Relaxed structures from a DFT study of N on O's site in SiO2 (P3221)

They can include metastable forms and reference structures, such as a clean host or a free molecule. Learned potentials proposed many of the starting structures, and made any amorphous part.

A periodic cell (NO95Si48, charge +1, net moment 2 μB), relaxed in HSE06:
144
Lattice="-12.2981 4.2602 0 -2.4596 -12.7805 0 7.3788 4.2602 10.8321" pbc="T T T"
Si -13.457 -6.263 0
Si -10.994 -1.992 0.009
Si -6.069 -2.009 0.003
O -4.63 -10.278 0.628
O -2.167 -6.061 0.606
O -12.002 -6.037 0.648
O -7.087 -6.019 0.645
O -4.604 -1.78 0.634
O -7.083 2.502 0.646
O -12.003 2.553 0.617
O -9.541 -1.749 0.656
O -9.54 -6.79 1.141
O -4.628 1.755 1.137
O -2.172 -11.022 1.151
O -4.627 -6.76 1.155
O -11.991 -2.479 1.191
O -7.072 -2.481 1.176
O -2.133 -2.502 1.192
O -9.545 1.781 1.156
Si -3.627 -10.773 1.79
Si -1.177 -6.55 1.767
Si -10.99 -6.55 1.789
Si -6.081 -6.517 1.803
Si -3.609 -2.259 1.807
Si -8.53 -2.247 1.807
Si -6.074 1.997 1.799
Si -10.994 2.072 1.767
O -11.514 -7.919 2.449
O -9.053 -3.63 2.449
O 0.734 -3.581 2.401
O -6.601 0.619 2.447
O -1.691 0.632 2.44
O -6.599 -7.893 2.452
O -1.665 -7.898 2.475
O -4.111 -3.643 2.456
O -3.552 -9.653 2.949
O -1.156 -5.376 2.914
O -10.9 -5.43 2.951
O -6.001 -5.392 2.957
O -8.481 -1.137 2.98
O -3.546 -1.137 2.964
O 1.36 -1.127 2.969
O -5.991 3.107 2.964
Si -0.309 -4.148 3.447
Si -7.524 -8.528 3.609
Si -2.623 -8.528 3.617
Si -9.948 -4.316 3.588
Si -5.062 -4.26 3.605
Si -7.526 0.001 3.611
Si -2.624 0.018 3.6
Si -9.989 4.266 3.619
O -5.989 -3.112 4.245
O -8.474 -7.402 4.258
O -3.553 -7.381 4.254
O -10.91 -3.196 4.288
O -1.139 -3.11 4.295
O -8.476 1.129 4.26
O -3.56 1.146 4.255
O 1.375 1.144 4.259
N 0.741 -4.999 4.649
O -1.695 -9.146 4.78
O -9.026 -4.902 4.765
O -4.134 -4.883 4.769
O -6.605 -0.626 4.776
O -1.677 -0.596 4.76
O -9.066 3.63 4.776
O -4.128 3.645 4.772
Si -8.53 -6.291 5.422
Si -3.628 -6.266 5.414
Si -6.059 -2.001 5.408
Si -1.178 -1.949 5.447
Si -8.539 2.254 5.418
Si -3.621 2.262 5.419
Si 1.29 2.256 5.424
Si 1.369 -6.449 5.515
O -2.157 -6.024 6.044
O 0.302 -1.769 6.039
O -7.079 -6.051 6.066
O -9.517 -1.791 6.103
O -4.612 -1.746 6.058
O -7.093 2.495 6.073
O -2.164 2.491 6.063
O 2.747 2.51 6.06
O -4.612 -6.757 6.589
O 0.269 -6.759 6.606
O -7.053 -2.524 6.572
O -2.162 -2.459 6.606
O 2.74 -2.524 6.56
O -4.627 1.769 6.577
O 0.29 1.752 6.584
O -7.094 6.019 6.575
Si -6.071 -6.524 7.232
Si -1.209 -6.52 7.246
Si 1.297 -2.26 7.218
Si -3.63 -2.238 7.238
Si -6.077 2.008 7.228
Si -1.167 1.992 7.227
Si 3.749 2 7.217
Si -8.476 -2.292 7.263
O 0.756 -3.655 7.821
O -1.704 -7.906 7.87
O -9.041 -3.665 7.873
O -4.137 -3.629 7.863
O -6.59 0.627 7.878
O -1.69 0.612 7.871
O 3.221 0.625 7.862
O -4.121 4.882 7.892
O -6.007 -5.39 8.375
O -1.109 -5.393 8.384
O 3.872 -5.425 8.4
O 1.366 -1.151 8.379
O -3.571 -1.128 8.403
O -6.006 3.13 8.385
O -1.096 3.105 8.394
O 3.82 3.128 8.369
Si 2.294 -8.523 9.028
Si -5.071 -4.254 9.021
Si -0.159 -4.253 9.015
Si -7.513 0.001 9.038
Si -2.622 0.005 9.04
Si 2.299 -0.004 9.025
Si -0.164 4.242 9.041
Si -5.071 4.265 9.037
O 1.368 -7.36 9.638
O -1.077 -3.098 9.646
O -6.008 -3.113 9.664
O 3.808 -3.143 9.659
O -3.551 1.15 9.687
O 1.362 1.122 9.685
O -6.008 5.408 9.679
O -1.09 5.388 9.685
O -4.134 -4.881 10.176
O 0.778 -4.874 10.168
O -6.583 -0.607 10.206
O -1.691 -0.617 10.2
O 3.242 -0.633 10.171
O -4.154 3.645 10.213
O 0.792 3.629 10.184
O 5.658 3.64 10.207
Si 1.296 -6.255 10.815
Si -1.158 -2 10.825
Si 3.741 -2.019 10.812
Si 6.212 2.27 10.831
Si -1.152 6.525 10.825

A periodic cell (NO95Si48, charge -1), relaxed in HSE06:
144
Lattice="-12.2981 4.2602 0 -2.4596 -12.7805 0 7.3788 4.2602 10.8321" pbc="T T T"
Si -8.547 -6.267 0.012
Si -3.629 -6.26 0.001
Si -11.007 -2.01 0
Si -6.092 -2.016 0.008
Si -1.158 -2.004 0.001
O -4.634 -10.278 0.641
O -12.01 -6.003 0.632
O -7.093 2.483 0.646
O -7.093 -6.034 0.66
O -2.179 -5.998 0.657
O -9.56 -1.758 0.655
O -4.644 -1.76 0.663
O -12.014 2.505 0.667
O -2.173 -10.996 1.137
O -2.178 -2.503 1.145
O -4.625 1.743 1.124
O -9.559 1.752 1.13
O -9.554 -6.719 1.188
O -4.626 -6.747 1.176
O -12.018 -2.49 1.16
O -7.105 -2.505 1.165
Si -3.623 -10.769 1.794
Si -11.022 -6.504 1.805
Si -6.082 -6.518 1.816
Si -1.171 -6.499 1.809
Si -3.622 -2.255 1.806
Si -8.553 -2.247 1.819
Si -10.993 2.004 1.815
Si -6.071 1.98 1.79
O -11.54 -7.886 2.427
O 0.782 -3.641 2.447
O -6.56 0.586 2.421
O -6.585 -7.894 2.477
O -1.682 -7.882 2.456
O -9.082 -3.621 2.473
O -4.134 -3.634 2.458
O -1.673 0.635 2.454
O -5.978 3.107 2.935
O -3.549 -9.647 2.95
O -10.964 -5.383 2.965
O -6.012 -5.389 2.968
O -1.093 -5.382 2.968
O -8.465 -1.122 2.963
O -3.529 -1.136 2.962
O 1.399 -1.146 2.972
Si -7.528 -8.541 3.617
Si -2.606 -8.524 3.61
Si -10.015 -4.263 3.621
Si -5.069 -4.257 3.613
Si -0.146 -4.25 3.617
Si -7.526 0.03 3.599
Si -2.594 -0.001 3.618
Si -9.946 4.239 3.63
O -8.419 1.206 4.18
O -8.468 -7.406 4.262
O -3.538 -7.391 4.271
O -10.953 -3.139 4.284
O -5.997 -3.119 4.262
O -1.071 -3.11 4.265
O -3.54 1.127 4.269
O 1.394 1.117 4.266
O -8.968 3.655 4.743
O -1.674 -9.166 4.756
O -9.079 -4.913 4.763
O -4.133 -4.89 4.764
O 0.781 -4.897 4.761
O -6.596 -0.618 4.754
O -1.661 -0.622 4.77
O -4.132 3.62 4.775
Si -8.559 -6.288 5.418
Si -3.619 -6.265 5.421
Si 1.293 -6.261 5.429
Si -6.079 -1.986 5.41
Si -1.12 -1.992 5.438
Si -3.608 2.247 5.43
Si 1.31 2.239 5.413
Si -8.52 2.242 5.465
O -6.953 2.496 5.926
O -2.138 2.499 6.041
O -7.106 -6.029 6.064
O -2.174 -6.023 6.081
O -9.543 -1.793 6.054
O -4.627 -1.746 6.06
O 0.306 -1.741 6.089
O 2.755 2.509 6.066
O -4.639 -6.755 6.568
O 0.288 -6.739 6.597
O -7.079 -2.493 6.568
O -2.172 -2.498 6.559
O -4.569 1.762 6.626
O 0.305 1.76 6.58
O -7.098 6 6.582
N 2.884 -2.551 6.696
Si -6.091 -6.516 7.217
Si -1.168 -6.517 7.243
Si -8.533 -2.254 7.217
Si -3.616 -2.253 7.209
Si 1.384 -2.281 7.219
Si -6.075 2.015 7.173
Si -1.152 1.996 7.214
Si 3.744 1.986 7.229
O -1.677 -7.915 7.862
O -9.033 -3.644 7.864
O -4.144 -3.633 7.852
O 0.68 -3.622 7.856
O -6.585 0.646 7.853
O -1.689 0.627 7.862
O 3.197 0.631 7.881
O -4.133 4.886 7.87
O -6.026 3.141 8.341
O -6.01 -5.392 8.37
O -1.122 -5.426 8.424
O 3.841 -5.407 8.379
O -3.541 -1.146 8.38
O 1.28 -1.149 8.425
O -1.089 3.114 8.376
O 3.845 3.12 8.376
Si 2.323 -8.522 9.015
Si -5.067 -4.259 9.016
Si -0.183 -4.255 9.028
Si -7.536 0.022 8.991
Si -2.605 -0.008 9.025
Si 2.261 -0.038 9.018
Si -0.15 4.248 9.023
Si -5.082 4.251 9.01
O 1.39 -7.376 9.65
O -1.14 -3.162 9.728
O -6 -3.129 9.674
O 3.837 -3.148 9.717
O -3.542 1.118 9.69
O 1.361 1.126 9.692
O -5.995 5.4 9.674
O -1.085 5.39 9.661
O -6.582 -0.619 10.138
O -4.129 -4.892 10.164
O 0.774 -4.88 10.176
O -1.667 -0.63 10.178
O 3.225 -0.633 10.177
O -4.151 3.616 10.164
O 0.773 3.625 10.188
O 5.706 3.636 10.183
Si 1.299 -6.258 10.809
Si -6.082 -1.986 10.809
Si -1.161 6.51 10.82

A periodic cell (NO95Si48, net moment 1 μB), relaxed in HSE06:
144
Lattice="-12.2981 4.2602 0 -2.4596 -12.7805 0 7.3788 4.2602 10.8321" pbc="T T T"
Si -13.454 -6.265 0
Si -8.537 -6.264 -0.001
Si -10.999 -1.999 0.006
Si -1.163 -2.01 0.003
O -4.627 -10.287 0.641
O -12.003 -6.021 0.649
O -7.084 -6.023 0.646
O -2.169 -6.043 0.613
O -9.543 -1.761 0.65
O -4.615 -1.774 0.638
O -12.005 2.513 0.635
O -7.087 2.487 0.656
O -4.625 1.75 1.143
O -9.55 1.752 1.146
O -2.166 -11.02 1.155
O -9.542 -6.763 1.156
O -4.626 -6.766 1.152
O -12.007 -2.479 1.17
O -7.08 -2.494 1.153
O -2.157 -2.518 1.166
Si -3.619 -10.777 1.801
Si -10.994 -6.521 1.804
Si -6.077 -6.522 1.802
Si -1.174 -6.506 1.794
Si -8.532 -2.259 1.802
Si -3.613 -2.264 1.804
Si -11 2.008 1.79
Si -6.072 1.99 1.806
O -11.513 -7.9 2.448
O -6.594 -7.901 2.449
O -9.045 -3.642 2.445
O 0.752 -3.629 2.423
O -1.676 -7.884 2.455
O -4.136 -3.64 2.451
O -6.581 0.611 2.46
O -1.675 0.628 2.455
O -1.141 -5.362 2.93
O -3.544 -9.652 2.953
O -10.915 -5.403 2.962
O -6 -5.404 2.961
O -8.461 -1.143 2.964
O -3.542 -1.136 2.955
O 1.378 -1.142 2.955
O -5.992 3.11 2.962
Si -7.524 -8.526 3.608
Si -2.607 -8.52 3.606
Si -9.974 -4.267 3.605
Si -5.065 -4.267 3.609
Si -0.204 -4.222 3.58
Si -7.519 -0.011 3.616
Si -2.615 0.006 3.608
Si -9.984 4.254 3.606
O -1.16 -3.098 4.228
O -3.557 1.143 4.246
O -8.464 -7.391 4.254
O -3.544 -7.388 4.262
O -10.908 -3.128 4.253
O -5.999 -3.129 4.257
O -8.454 1.129 4.257
O 1.377 1.13 4.254
O -1.675 -9.152 4.76
O -9.041 -4.891 4.762
O -4.133 -4.889 4.768
N 0.827 -4.772 4.822
O -6.599 -0.64 4.781
O -1.691 -0.606 4.78
O -9.05 3.628 4.76
O -4.132 3.639 4.771
Si -8.532 -6.271 5.412
Si -3.614 -6.266 5.416
Si 1.34 -6.28 5.426
Si -6.059 -2.015 5.42
Si -1.172 -1.993 5.408
Si -8.535 2.251 5.413
Si -3.62 2.256 5.413
Si 1.301 2.251 5.41
O -4.6 -1.763 6.049
O 0.293 -1.77 6.031
O -7.078 -6.033 6.059
O -2.157 -6.02 6.057
O -9.489 -1.847 6.056
O -7.082 2.496 6.06
O -2.165 2.49 6.057
O 2.754 2.496 6.056
O -4.616 -6.759 6.578
O 0.303 -6.738 6.573
O -7.032 -2.526 6.601
O -2.151 -2.492 6.588
O 2.758 -2.497 6.573
O -4.624 1.759 6.572
O 0.294 1.755 6.567
O -7.083 6.02 6.569
Si -6.072 -6.519 7.22
Si -1.155 -6.512 7.22
Si -8.493 -2.3 7.234
Si -3.61 -2.254 7.224
Si 1.294 -2.262 7.197
Si -6.077 2.002 7.22
Si -1.157 2.001 7.217
Si 3.761 2.002 7.214
O -1.664 -7.895 7.862
O -9.009 -3.672 7.894
O -4.13 -3.632 7.87
O 0.779 -3.631 7.866
O -6.594 0.624 7.869
O -1.678 0.629 7.876
O 3.244 0.625 7.863
O -4.13 4.884 7.871
O 1.359 -1.129 8.346
O -5.999 -5.396 8.374
O -1.087 -5.394 8.378
O 3.853 -5.421 8.374
O -3.548 -1.132 8.38
O -6.001 3.124 8.375
O -1.076 3.126 8.368
O 3.834 3.126 8.368
Si 2.313 -8.529 9.03
Si -5.062 -4.261 9.025
Si -0.149 -4.256 9.024
Si -7.526 -0.011 9.021
Si -2.611 0.003 9.032
Si 2.301 -0.008 9.009
Si -5.066 4.26 9.025
Si -0.138 4.258 9.019
O 1.381 -7.374 9.652
O -5.998 -3.127 9.677
O -1.087 -3.122 9.673
O 3.817 -3.148 9.663
O -3.548 1.136 9.685
O 1.373 1.129 9.669
O -6.003 5.398 9.672
O -1.072 5.394 9.669
O -4.129 -4.89 10.18
O 0.782 -4.884 10.181
O -6.59 -0.626 10.183
O -1.677 -0.624 10.186
O 3.23 -0.646 10.162
O -4.133 3.638 10.183
O 0.796 3.631 10.174
O 5.674 3.626 10.209
Si 1.301 -6.265 10.821
Si 3.75 -2.021 10.814
Si 1.308 2.251 10.825
Si -1.155 6.511 10.828

A periodic cell (NO95Si48, net moment 1 μB), relaxed in HSE06:
144
Lattice="-12.2981 4.2602 0 -2.4596 -12.7805 0 7.3788 4.2602 10.8321" pbc="T T T"
Si -8.547 -6.264 0.013
Si -3.61 -6.264 0.003
Si -6.082 -2.015 0
Si -1.151 -2 0.006
O -4.624 -10.271 0.641
O -11.999 -5.998 0.638
O -7.082 -6.032 0.636
O -9.541 -1.766 0.647
O -4.628 -1.771 0.643
O -7.082 2.497 0.649
O -2.162 -6.019 0.658
O -12.001 2.504 0.664
O -2.162 -10.999 1.146
O -4.623 -6.763 1.155
O -9.544 -6.721 1.192
O -12 -2.501 1.157
O -7.087 -2.511 1.16
O -2.165 -2.497 1.156
O -9.541 1.757 1.154
O -4.618 1.762 1.154
Si -3.615 -10.769 1.796
Si -11.01 -6.493 1.81
Si -6.077 -6.521 1.799
Si -1.152 -6.521 1.81
Si -8.539 -2.262 1.808
Si -3.618 -2.257 1.802
Si -10.988 2.001 1.813
Si -6.07 2 1.801
O -11.535 -7.878 2.434
O -6.577 0.613 2.439
O -1.671 0.63 2.441
O -6.595 -7.897 2.45
O -1.669 -7.9 2.457
O -9.067 -3.632 2.463
O -4.131 -3.634 2.454
O -11.506 0.621 2.458
O -3.543 -9.656 2.96
O -10.952 -5.381 2.977
O -6.003 -5.396 2.952
O -1.072 -5.405 2.971
O -8.46 -1.135 2.959
O -3.543 -1.13 2.952
O 1.397 -1.148 2.979
O -5.997 3.116 2.963
Si -7.524 -8.523 3.611
Si -2.604 -8.525 3.612
Si -10.001 -4.255 3.622
Si -5.068 -4.262 3.606
Si -0.144 -4.26 3.614
Si -7.514 -0.003 3.597
Si -2.604 0.005 3.599
Si -9.971 4.263 3.611
O -8.435 1.158 4.229
O -8.459 -7.386 4.258
O -3.538 -7.387 4.261
O -10.93 -3.117 4.277
O -6.004 -3.126 4.254
O -1.087 -3.124 4.252
O -3.538 1.141 4.251
O 1.383 1.123 4.276
O -8.995 3.661 4.743
O -1.674 -9.155 4.769
O -9.064 -4.89 4.771
O -4.137 -4.889 4.763
O 0.786 -4.874 4.781
O -6.592 -0.626 4.762
O -1.673 -0.624 4.756
O -4.127 3.637 4.767
Si -8.539 -6.267 5.416
Si -3.619 -6.265 5.415
Si 1.294 -6.255 5.432
Si -6.08 -2.006 5.411
Si -1.163 -2.003 5.408
Si -8.474 2.279 5.389
Si -3.603 2.259 5.411
Si 1.307 2.252 5.424
O -7.021 2.547 6.035
O -2.145 2.498 6.049
O -7.087 -6.019 6.063
O -2.169 -6.022 6.069
O -9.55 -1.755 6.074
O -4.629 -1.763 6.061
O 0.289 -1.764 6.059
O 2.759 2.501 6.071
O -4.628 -6.757 6.572
O 0.288 -6.743 6.594
N 2.833 -2.6 6.632
O -7.089 -2.5 6.566
O -2.171 -2.495 6.566
O -4.594 1.763 6.583
O 0.304 1.76 6.588
O -7.081 6.015 6.576
Si -6.079 -6.513 7.221
Si -1.174 -6.528 7.232
Si -8.536 -2.254 7.224
Si -3.622 -2.258 7.218
Si 1.271 -2.281 7.233
Si -6.053 2.014 7.215
Si -1.156 1.998 7.22
Si 3.766 2 7.225
O -6.59 0.637 7.848
O -1.685 -7.921 7.856
O -9.051 -3.636 7.868
O -4.133 -3.639 7.865
O 0.676 -3.636 7.864
O -1.679 0.618 7.859
O 3.247 0.619 7.87
O -4.131 4.888 7.87
O -6.005 -5.393 8.378
O -1.129 -5.434 8.416
O 3.847 -5.401 8.384
O 1.397 -1.156 8.382
O -3.547 -1.139 8.377
O -5.992 3.124 8.383
O -1.097 3.112 8.385
O 3.845 3.116 8.386
Si 2.319 -8.522 9.028
Si -5.064 -4.259 9.026
Si -0.203 -4.28 9.047
Si -7.521 0.013 9.008
Si -2.608 -0.004 9.021
Si 2.319 -0.006 9.031
Si -0.154 4.247 9.025
Si -5.059 4.263 9.031
O 1.381 -7.385 9.673
O -1.136 -3.155 9.716
O -5.993 -3.118 9.674
O 3.848 -3.116 9.674
O -3.539 1.134 9.673
O 1.372 1.123 9.675
O -5.991 5.4 9.681
O -1.079 5.392 9.673
O -4.132 -4.889 10.181
O 0.774 -4.888 10.177
O -6.579 -0.61 10.163
O -1.669 -0.631 10.173
O 3.253 -0.621 10.191
O -4.126 3.636 10.186
O 0.78 3.622 10.181
O 5.714 3.639 10.186
Si 1.304 -6.261 10.826
Si -6.072 -1.986 10.82
Si -3.614 2.254 10.831
Si -1.155 6.514 10.829
